Relaxed structures: F-43m AlAs(110) on I4/mmm Rb2HgO2(001)

3 cells of AlAs(110) on 4 of Rb2HgO2(001), with [001] along [1-10]; the film is strained by +2.0% and −3.8% in the plane and +0.1% along its normal. The learned potential PET-MAD placed the film on the substrate, for up to three pairs of terminations. DFT then relaxed up to 6 Å on each side of the interface, with the rest of the substrate held and the rest of the film rigid, and the same atoms of each slab alone.

The interface (27 Al, 27 As, 12 Hg, 24 O and 24 Rb atoms), relaxed in r2SCAN+rVV10:
114
Lattice="4.0872 4.0872 0 -8.1744 8.1744 0 0 0 53.76" pbc="T T F"
Rb -2.037 2.052 7.415
Rb 2.05 2.052 7.415
Rb -6.124 6.139 7.415
Rb -2.037 6.139 7.415
O 0.009 0.011 7.916
O -4.079 4.098 7.916
O 0.009 4.098 7.916
O -4.079 8.185 7.916
Hg 0.004 0.006 9.886
Hg -4.083 4.093 9.886
Hg 0.004 4.093 9.886
Hg -4.083 8.18 9.886
O 0 0 11.854
O -4.087 4.087 11.854
O 0 4.087 11.854
O -4.087 8.174 11.854
Rb -2.044 2.044 12.257
Rb 2.044 2.044 12.257
Rb -6.131 6.131 12.257
Rb -2.044 6.131 12.257
Rb 0 0 14.615
Rb -4.087 4.087 14.615
Rb 0 4.087 14.615
Rb -4.087 8.174 14.615
O -2.044 2.044 15.018
O 2.044 2.044 15.018
O -6.131 6.131 15.018
O -2.044 6.131 15.018
Hg -2.044 2.044 17.002
Hg 2.044 2.044 17.002
Hg -6.131 6.131 17.002
Hg -2.044 6.131 17.002
O -2.044 2.044 18.986
O 2.044 2.044 18.986
O -6.131 6.131 18.986
O -2.044 6.131 18.986
Rb 0 0 19.388
Rb -4.087 4.087 19.388
Rb 0 4.087 19.388
Rb -4.087 8.174 19.388
Rb -2.044 2.044 21.747
Rb 2.044 2.044 21.747
Rb -6.131 6.131 21.747
Rb -2.044 6.131 21.747
O 4.085 4.087 22.14
O -4.086 8.176 22.146
O 0 8.173 22.136
O 0.004 4.091 22.177
Hg 0.005 4.096 24.147
Hg 4.066 4.081 24.108
Hg -4.095 8.173 24.115
Hg -0.009 8.159 24.105
O 0 4.095 26.11
O 4.053 4.076 26.065
O -4.107 8.166 26.074
O -0.019 8.152 26.062
Rb 2.015 2.018 26.55
Rb -2.074 6.114 26.535
Rb -2.06 10.21 26.587
Rb -2.031 2.067 26.687
As 0.365 1.875 29.862
As -2.362 4.597 29.861
As -5.069 7.343 29.862
Al -0.146 4.09 30.58
Al -2.871 6.808 30.609
Al -5.602 9.539 30.616
Al -0.498 1.014 32.002
Al -3.222 3.737 32.003
Al -5.944 6.465 31.995
As 1.175 5.41 32.107
As -1.548 8.137 32.117
As -4.272 10.863 32.12
As 0.469 1.98 34.071
Al 0.159 4.394 34.114
As -2.255 4.705 34.071
Al -2.568 7.119 34.117
As -4.982 7.427 34.07
Al -5.291 9.841 34.119
Al -0.514 0.997 36.097
Al -3.239 3.722 36.097
As 1.167 5.402 36.097
Al -5.963 6.446 36.097
As -1.558 8.126 36.097
As -4.283 10.851 36.097
As 0.486 1.996 38.102
Al 0.167 4.403 38.102
As -2.239 4.721 38.102
Al -2.558 7.128 38.102
As -4.964 7.445 38.102
Al -5.282 9.852 38.102
Al -0.514 0.997 40.107
Al -3.239 3.722 40.107
As 1.167 5.402 40.106
Al -5.963 6.446 40.107
As -1.558 8.126 40.106
As -4.283 10.851 40.106
As 0.466 1.973 42.129
Al 0.157 4.389 42.087
As -2.259 4.698 42.129
Al -2.568 7.114 42.087
As -4.984 7.423 42.129
Al -5.293 9.838 42.087
As 1.175 5.403 44.087
As -1.55 8.128 44.087
As -4.275 10.853 44.087
Al -0.498 1.005 44.21
Al -3.223 3.729 44.21
Al -5.948 6.454 44.21
Al -0.147 4.091 45.627
Al -2.872 6.816 45.627
Al -5.597 9.54 45.627
As 0.363 1.874 46.333
As -2.362 4.599 46.333
As -5.087 7.324 46.333

The strained slab of F-43m AlAs(110) alone (27 Al and 27 As atoms), relaxed in r2SCAN+rVV10:
54
Lattice="4.0872 4.0872 0 -8.1744 8.1744 0 0 0 30.24" pbc="T T F"
As 0.357 1.875 6.881
As -2.367 4.601 6.881
As -5.092 7.325 6.881
Al -0.146 4.096 7.588
Al -2.871 6.821 7.588
Al -5.596 9.546 7.588
Al -0.507 1.008 9.012
Al -3.232 3.733 9.013
Al -5.957 6.458 9.013
As 1.168 5.409 9.128
As -1.557 8.134 9.128
As -4.281 10.858 9.128
As 0.461 1.976 11.087
Al 0.152 4.393 11.132
As -2.264 4.701 11.087
Al -2.573 7.117 11.132
As -4.989 7.426 11.087
Al -5.297 9.842 11.132
Al -0.521 0.996 13.114
Al -3.246 3.721 13.114
As 1.16 5.401 13.113
Al -5.971 6.446 13.114
As -1.565 8.126 13.113
As -4.29 10.851 13.113
As 0.479 1.995 15.118
Al 0.16 4.402 15.118
As -2.246 4.72 15.118
Al -2.565 7.127 15.118
As -4.971 7.445 15.118
Al -5.289 9.852 15.118
Al -0.521 0.996 17.123
Al -3.246 3.721 17.123
As 1.16 5.401 17.123
Al -5.971 6.446 17.123
As -1.565 8.126 17.123
As -4.29 10.851 17.123
As 0.459 1.973 19.146
Al 0.15 4.388 19.104
As -2.266 4.697 19.146
Al -2.575 7.113 19.104
As -4.991 7.422 19.146
Al -5.3 9.838 19.104
As 1.168 5.402 21.103
As -1.557 8.127 21.103
As -4.282 10.852 21.103
Al -0.505 1.004 21.226
Al -3.23 3.729 21.226
Al -5.955 6.454 21.226
Al -0.154 4.09 22.643
Al -2.879 6.815 22.643
Al -5.604 9.54 22.643
As 0.356 1.873 23.35
As -2.369 4.598 23.35
As -5.094 7.323 23.35
